Relaxed surfaces of CsClO4 (I4/mmm)

Miller indices refer to the conventional cell with roughly a = 4.8 Å, c = 11.6 Å. A slab's termination, or an adsorbate's site, needn't be the most stable one. Unless it was free, the lattice is the bulk crystal's, which may come from another functional.

A (001) slab (2 Cl, 2 Cs and 8 O atoms), relaxed in r2SCAN with the first 6 atoms held:
12
Lattice="4.7893 0 0 0 4.7893 0 0 0 26.9749" pbc="T T F"
Cl 0 0 12.124
Cs 2.395 2.395 12.124
O 2.395 0 14.851
O 0 2.395 14.851
O 2.395 0 16.059
O 0 2.395 16.059
O 2.395 0 8.174
O 0 2.395 8.174
O 2.395 0 9.381
O 0 2.395 9.381
Cs 0 0 18.77
Cl 2.395 2.395 18.796
